Relaxed point defects in Zr3N (R-3c)

Each is one defect in a periodic cell, named by the atoms that it adds and removes. Nearby atoms may have rearranged, and its site needn't be the most stable one. Unless it was free, the lattice is the bulk crystal's, which may come from another functional.

Sb in place of one Zr atom (N12SbZr35), relaxed in r2SCAN:
48
Lattice="2.836 8.1868 -5.2393 8.5079 1.6374 5.2393 8.5079 -1.6374 -5.2393" pbc="T T T"
Zr 10.325 4.839 -6.602
Zr 10.5 1.675 -6.541
Zr 7.632 6.553 -6.549
Sb 12.979 6.553 -6.549
N 11.367 3.333 -5.26
N 2.837 8.16 -5.223
N 8.476 8.185 -5.218
Zr 6.634 4.834 -4.025
Zr 12.217 4.987 -3.957
Zr 15.12 6.645 -3.975
Zr 9.4 -0.048 -3.908
Zr 6.698 1.689 -3.915
Zr 12.352 1.765 -3.938
Zr 3.859 3.198 -3.938
Zr 9.526 3.185 -3.924
Zr 15.194 3.172 -3.932
Zr 3.837 6.581 -3.919
Zr 9.486 6.633 -3.914
Zr 6.614 8.089 -3.882
Zr 17.999 8.112 -3.94
Zr 12.34 8.166 -3.939
N 5.806 6.281 -2.751
N 8.55 1.592 -2.602
N 14.176 1.634 -2.601
N 2.827 1.682 -2.575
N 11.346 6.587 -2.63
N 16.981 6.559 -2.644
Zr 16.022 4.977 -1.351
Zr 1.855 0.091 -1.279
Zr 7.5 0.07 -1.252
Zr 13.151 0.064 -1.331
Zr 4.683 1.585 -1.268
Zr 10.392 1.569 -1.297
Zr 16.024 1.557 -1.293
Zr 7.71 3.236 -1.283
Zr 13.342 3.283 -1.336
Zr 4.719 4.988 -1.306
Zr 10.361 4.985 -1.33
Zr 7.487 6.479 -1.292
Zr 13.204 6.478 -1.334
Zr 10.49 8.191 -1.309
N 8.517 4.911 -0.022
N 14.18 4.88 -0.025
N 11.478 0.265 0.14
Zr 6.506 1.633 1.332
Zr 9.526 3.382 1.328
Zr 9.344 6.554 1.286
Zr 12.287 1.714 1.42

Sb in place of one N atom (N11SbZr36), relaxed in r2SCAN:
48
Lattice="2.836 8.1868 -5.2393 8.5079 1.6374 5.2393 8.5079 -1.6374 -5.2393" pbc="T T T"
Zr 9.263 6.538 -8.96
Zr 10.526 1.582 -6.538
Zr 10.349 4.797 -6.529
Zr 7.68 6.55 -6.487
Zr 13.325 6.545 -6.508
N 5.685 3.274 -5.235
N 11.342 3.297 -5.247
N 8.545 8.179 -5.227
Zr 6.753 1.701 -3.973
Zr 15.122 3.272 -4.008
Zr 9.477 6.57 -3.957
Zr 12.328 1.776 -3.943
Zr 3.888 3.148 -3.92
Zr 9.511 3.238 -3.923
Zr 6.541 4.871 -3.921
Zr 12.188 4.942 -3.923
Zr 15.109 6.669 -3.907
Zr 6.648 8.05 -3.932
Zr 12.316 8.118 -3.944
Zr 3.791 6.241 -3.666
Zr 9.746 0.212 -3.576
N 14.119 1.683 -2.675
N 8.522 1.683 -2.559
N 5.681 6.528 -2.586
N 11.334 6.546 -2.639
N 16.966 6.52 -2.587
Zr 15.977 1.889 -1.604
Zr 10.207 8.061 -1.519
Zr 13.155 0.124 -1.361
Zr 7.555 0.079 -1.28
Zr 4.743 1.53 -1.324
Zr 7.642 3.281 -1.314
Zr 13.304 3.331 -1.323
Zr 10.335 4.995 -1.281
Zr 15.979 5.01 -1.317
Zr 7.513 6.458 -1.319
Zr 13.109 6.482 -1.267
Zr 10.387 1.667 -1.216
Zr 4.712 4.93 -1.244
N 11.319 0.025 -0.006
Sb 0.153 0.096 0
N 8.49 4.903 0.006
Zr 12.285 1.642 1.229
Zr 6.502 1.65 1.279
Zr 9.491 3.358 1.293
Zr 9.3 6.552 1.34
N 11.382 3.276 2.581
Zr 10.727 1.478 3.605
